Relaxed structures: Pd(001) on Sr-ended SrHfO3(101) (orthorhombic perovskite structure)

The metal film is strained to fit the substrate, and the learned potential PET-MAD placed it. DFT then relaxed the substrate's upper half and the film's two nearest planes, with the rest of the film rigid.

The substrate's slab alone (12 Hf, 36 O and 12 Sr atoms), relaxed in r2SCAN+rVV10:
60
Lattice="0 8.1393 0 -8.1563 0 0 0 0 29.9313" pbc="T T F"
O -6.122 2.038 5.5
O -1.865 6.107 5.634
O -4.033 4.129 5.71
O -4.033 8.087 5.711
Hf -6.05 0.064 5.914
Hf -6.05 4.012 5.914
Hf -2.015 4.103 5.939
Hf -2.015 8.111 5.939
O -8.111 0.047 6.132
O -2.011 2.037 6.119
O -8.111 4.029 6.132
O -6.13 6.108 6.062
Sr -4.105 6.106 7.646
Sr -8.143 6.106 7.68
O -5.844 0.319 7.849
Sr -8.049 2.038 7.774
O -5.843 3.756 7.849
Sr -3.907 2.037 7.861
O -2.255 4.36 7.866
O -2.254 7.851 7.866
O -1.764 2.035 9.518
O -5.722 6.105 9.631
O -8.105 4.385 9.659
O -8.106 7.824 9.66
Hf -6.075 0.005 9.916
Hf -1.977 0.008 9.923
Hf -6.074 4.066 9.916
Hf -1.978 4.063 9.923
O -6.416 2.035 10.115
O -4.029 0.301 10.154
O -4.029 3.768 10.154
O -2.215 6.104 10.237
Sr -4.144 6.105 11.825
Sr -0.018 6.105 11.783
O -1.747 0.316 11.933
O -1.747 3.755 11.933
O -6.29 4.372 11.94
O -6.291 7.838 11.941
Sr -3.909 2.035 11.977
Sr -8.016 2.035 12.051
O -5.757 2.035 13.694
O -1.584 6.105 13.735
O -4.02 4.447 13.787
O -4.02 7.763 13.787
Hf -1.986 0.013 14.013
Hf -6.056 4.091 14.028
Hf -1.986 4.058 14.013
Hf -6.056 8.119 14.028
O -8.094 0.373 14.178
O -2.408 2.035 14.175
O -8.094 3.698 14.178
O -6.368 6.105 14.372
Sr -4.003 6.105 15.809
Sr -0.236 6.105 15.838
Sr -4.096 2.036 15.936
O -5.875 0.348 16.026
Sr -7.787 2.035 15.951
O -5.875 3.724 16.026
O -2.112 4.402 16.007
O -2.112 7.808 16.007

The strained film alone (36 Pd atoms), relaxed in r2SCAN+rVV10:
36
Lattice="0 8.1393 0 -8.1563 0 0 0 0 29.9313" pbc="T T F"
Pd -7.813 1.585 18.247
Pd -5.095 1.585 18.247
Pd -2.376 1.585 18.247
Pd -7.813 4.298 18.247
Pd -5.095 4.298 18.247
Pd -2.376 4.298 18.247
Pd -7.813 7.011 18.247
Pd -5.095 7.011 18.247
Pd -2.376 7.011 18.247
Pd -6.453 0.229 20.206
Pd -3.734 0.229 20.206
Pd -1.015 0.229 20.206
Pd -6.453 2.942 20.206
Pd -3.734 2.942 20.206
Pd -1.015 2.942 20.206
Pd -6.453 5.655 20.206
Pd -3.734 5.655 20.206
Pd -1.015 5.655 20.206
Pd -7.811 1.587 22.181
Pd -5.092 1.587 22.181
Pd -2.373 1.587 22.181
Pd -7.811 4.3 22.181
Pd -5.092 4.3 22.181
Pd -2.373 4.3 22.181
Pd -7.811 7.013 22.181
Pd -5.092 7.013 22.181
Pd -2.373 7.013 22.181
Pd -6.451 0.231 24.127
Pd -3.732 0.231 24.127
Pd -1.014 0.231 24.127
Pd -6.451 2.944 24.127
Pd -3.732 2.944 24.127
Pd -1.014 2.944 24.127
Pd -6.451 5.657 24.127
Pd -3.732 5.657 24.127
Pd -1.014 5.657 24.127
